Relaxed structures: P21/c SrBiO3(011) on P63/mmc MoTe2(0001)

1 cell of SrBiO3(011) on 6 of MoTe2(0001), with [100] along [1-100]; the film is strained by +3.5% and +1.7% in the plane and −2.1% along its normal. The learned potential PET-MAD placed the film on the substrate, for up to three pairs of terminations. DFT then relaxed up to 6 Å on each side of the interface, with the rest of the substrate held and the rest of the film rigid, and the same atoms of each slab alone.

The interface (20 Bi, 24 Mo, 60 O, 20 Sr and 48 Te atoms), relaxed in r2SCAN+rVV10:
172
Lattice="0 6.1415 0 -10.6375 0 0 0 0 64.8" pbc="T T F"
Te -8.87 1.024 6.782
Te -5.324 1.024 6.782
Te -1.778 1.024 6.782
Te -7.097 4.094 6.782
Te -3.551 4.094 6.782
Te -0.005 4.094 6.782
Mo -7.099 2.048 8.571
Mo -3.553 2.048 8.571
Mo -0.007 2.048 8.571
Mo -8.871 5.119 8.571
Mo -5.326 5.119 8.571
Mo -1.78 5.119 8.571
Te -8.87 1.024 10.365
Te -5.325 1.024 10.365
Te -1.779 1.024 10.365
Te -7.098 4.094 10.365
Te -3.552 4.094 10.365
Te -0.006 4.094 10.365
Te -7.092 2.047 13.843
Te -3.546 2.047 13.843
Te 0 2.047 13.843
Te -8.865 5.118 13.843
Te -5.319 5.118 13.843
Te -1.773 5.118 13.843
Mo -8.865 1.024 15.638
Mo -5.319 1.024 15.638
Mo -1.773 1.024 15.638
Mo -7.092 4.094 15.638
Mo -3.546 4.094 15.638
Mo 0 4.094 15.638
Te -7.092 2.047 17.434
Te -3.546 2.047 17.434
Te 0 2.047 17.434
Te -8.865 5.118 17.434
Te -5.319 5.118 17.434
Te -1.773 5.118 17.434
Te -8.865 1.024 20.963
Te -5.319 1.024 20.963
Te -1.773 1.024 20.963
Te -7.092 4.094 20.963
Te -3.546 4.094 20.963
Te 0 4.094 20.963
Mo -7.092 2.047 22.758
Mo -3.546 2.047 22.758
Mo 0 2.047 22.758
Mo -8.865 5.118 22.758
Mo -5.319 5.118 22.758
Mo -1.773 5.118 22.758
Te -8.865 1.024 24.553
Te -5.319 1.024 24.553
Te -1.773 1.024 24.553
Te -7.092 4.094 24.553
Te -3.546 4.094 24.553
Te 0 4.094 24.553
Te -10.632 2.049 28.024
Te -7.069 2.039 28.025
Te -3.563 2.048 28.036
Te -8.854 5.111 28.029
Te -5.311 5.121 28.03
Te -1.78 5.107 28.032
Mo -8.841 1.03 29.809
Mo -5.321 1.008 29.847
Mo -1.784 1.027 29.801
Mo -10.634 4.096 29.826
Mo -7.066 4.082 29.813
Mo -3.563 4.091 29.835
Te -10.634 2.015 31.58
Te -7.087 2.047 31.639
Te -3.545 2.044 31.631
Te -8.827 5.129 31.583
Te -1.793 5.131 31.596
Te -5.321 5.106 31.655
Bi -10.569 4.043 34.363
O -3.96 5.029 34.755
O -7.711 6.105 34.93
Sr -2.431 0.815 35.131
O -9.143 2.906 35.379
Sr -6.704 3.838 35.379
O -1.495 3.199 35.475
O -10.636 5.769 35.563
O -4.41 2.2 35.757
Bi -8.85 0.811 36.355
Bi -3.479 3.926 36.397
O -2.602 5.716 37.223
O -7.372 2.021 37.364
O -5.348 4.543 37.351
Sr -0.026 3.898 37.587
O -10.286 1.455 37.749
O -8.499 5.322 37.72
Sr -5.145 0.89 37.772
O -2.712 2.851 38.062
Bi -1.71 0.853 38.846
Bi -7.012 3.966 38.797
O -0.521 5.123 39.583
Sr -8.922 0.825 39.82
O -3.689 0.266 39.899
O -5.527 2.626 40.052
O -6.615 5.87 40.136
O -8.725 3.334 40.287
Sr -3.297 3.903 40.262
O -0.947 2.23 40.568
Bi -5.197 0.891 41.26
Bi -10.515 3.96 41.258
O -9.446 5.688 41.95
O -1.669 4.579 42.232
Sr -7.099 4.024 42.255
O -3.774 2.047 42.385
O -4.87 5.298 42.468
O -6.699 1.513 42.627
Sr -1.472 0.95 42.698
O -9.882 2.8 42.934
Bi -8.694 0.893 43.691
Bi -3.375 3.96 43.69
O -7.514 5.123 44.444
Sr -5.278 0.825 44.682
O -0.044 0.266 44.761
O -1.883 2.626 44.913
O -2.97 5.87 44.997
O -5.081 3.334 45.148
Sr -10.29 3.903 45.123
O -7.941 2.23 45.429
Bi -1.552 0.891 46.121
Bi -6.871 3.96 46.119
O -5.801 5.688 46.811
Sr -3.455 4.024 47.116
O -8.662 4.579 47.093
O -0.13 2.047 47.246
O -1.226 5.298 47.329
O -3.055 1.513 47.488
Sr -8.465 0.95 47.559
O -6.237 2.8 47.795
Bi -5.049 0.893 48.552
Bi -10.368 3.96 48.551
O -3.87 5.123 49.305
Sr -1.633 0.825 49.543
O -7.037 0.266 49.622
O -8.876 2.626 49.774
O -9.964 5.87 49.858
O -1.437 3.334 50.01
Sr -6.646 3.903 49.985
O -4.296 2.23 50.29
Bi -8.546 0.891 50.982
Bi -3.227 3.96 50.98
O -2.157 5.688 51.672
Sr -10.448 4.024 51.977
O -5.018 4.579 51.954
O -7.123 2.047 52.107
O -8.219 5.298 52.19
O -10.048 1.513 52.349
Sr -4.821 0.95 52.42
O -2.593 2.8 52.656
Bi -6.718 3.939 53.333
Bi -1.434 0.943 53.373
O -10.595 5.288 54.275
Sr -8.569 0.759 54.423
O -6.255 5.885 54.549
O -3.244 0.312 54.595
O -5.361 2.594 54.61
O -8.483 3.252 54.865
O -0.917 2.415 55.037
Sr -3.093 3.9 55.184
Bi -4.964 0.836 55.848
Bi -10.22 3.884 55.817
Sr -6.506 3.857 56.62
O -8.667 5.222 56.796
O -4.572 5.257 56.843
Sr -1.651 0.901 56.899
O -3.789 2.126 56.892
O -1.115 4.638 56.89
O -6.853 1.449 56.951
O -9.907 1.929 57.175
Bi -8.466 0.746 58.044

The strained slab of P21/c SrBiO3(011) alone (20 Bi, 60 O and 20 Sr atoms), relaxed in r2SCAN+rVV10:
100
Lattice="0 6.1415 0 -10.6375 0 0 0 0 38.4" pbc="T T F"
Bi -10.565 4.01 7.298
O -4.028 5.072 7.921
O -7.615 0.027 8.057
Sr -2.42 0.797 8.251
O -9.145 2.946 8.374
O -1.488 3.205 8.421
Sr -6.682 3.903 8.462
O -10.607 5.74 8.471
O -4.393 2.183 8.856
Bi -8.852 0.829 9.403
Bi -3.479 3.915 9.484
O -2.489 5.648 10.3
O -7.407 2.05 10.446
O -5.319 4.521 10.479
Sr -0.068 3.94 10.572
O -10.326 1.457 10.748
Sr -5.201 0.876 10.832
O -8.516 5.34 10.772
O -2.662 2.839 11.111
Bi -1.715 0.845 11.928
Bi -7.038 3.953 11.866
O -0.53 5.117 12.64
Sr -8.931 0.82 12.877
O -3.698 0.26 12.957
O -5.537 2.621 13.109
O -6.624 5.865 13.193
O -8.735 3.328 13.345
Sr -3.306 3.897 13.32
O -0.957 2.224 13.625
Bi -5.206 0.885 14.317
Bi -10.525 3.955 14.315
O -9.455 5.682 15.007
Sr -7.108 4.019 15.312
O -1.678 4.574 15.289
O -3.783 2.042 15.442
O -4.879 5.292 15.525
O -6.708 1.507 15.684
Sr -1.481 0.945 15.755
O -9.891 2.795 15.991
Bi -8.703 0.887 16.748
Bi -3.384 3.954 16.747
O -7.524 5.117 17.501
Sr -5.287 0.82 17.739
O -0.054 0.26 17.818
O -1.892 2.621 17.97
O -2.98 5.865 18.055
O -5.09 3.328 18.206
Sr -10.299 3.897 18.181
O -7.95 2.224 18.486
Bi -1.562 0.885 19.178
Bi -6.88 3.955 19.176
O -5.811 5.682 19.868
Sr -3.464 4.019 20.173
O -8.671 4.574 20.15
O -0.139 2.042 20.303
O -1.235 5.292 20.386
O -3.064 1.507 20.545
Sr -8.474 0.945 20.616
O -6.247 2.795 20.852
Bi -5.059 0.888 21.609
Bi -10.377 3.954 21.608
O -3.879 5.117 22.362
Sr -1.643 0.82 22.6
O -7.047 0.26 22.679
O -8.886 2.621 22.831
O -9.973 5.865 22.916
Sr -6.655 3.897 23.042
O -1.446 3.328 23.067
O -4.306 2.225 23.347
Bi -8.555 0.885 24.04
Bi -3.236 3.955 24.038
O -2.166 5.682 24.73
Sr -10.457 4.019 25.034
O -5.027 4.574 25.011
O -7.132 2.042 25.164
O -8.228 5.292 25.247
O -10.057 1.507 25.406
Sr -4.83 0.945 25.477
O -2.602 2.795 25.714
Bi -1.443 0.937 26.43
Bi -6.728 3.933 26.391
O -10.604 5.282 27.332
Sr -8.579 0.753 27.48
O -6.264 5.879 27.606
O -3.253 0.306 27.652
O -5.37 2.588 27.667
O -8.492 3.247 27.923
O -0.926 2.41 28.095
Sr -3.103 3.894 28.241
Bi -4.973 0.83 28.905
Bi -10.229 3.879 28.874
Sr -6.515 3.851 29.677
O -3.798 2.12 29.95
O -1.124 4.633 29.947
O -8.676 5.217 29.854
O -4.582 5.251 29.9
Sr -1.66 0.895 29.956
O -6.862 1.443 30.008
O -9.916 1.924 30.233
Bi -8.476 0.74 31.101
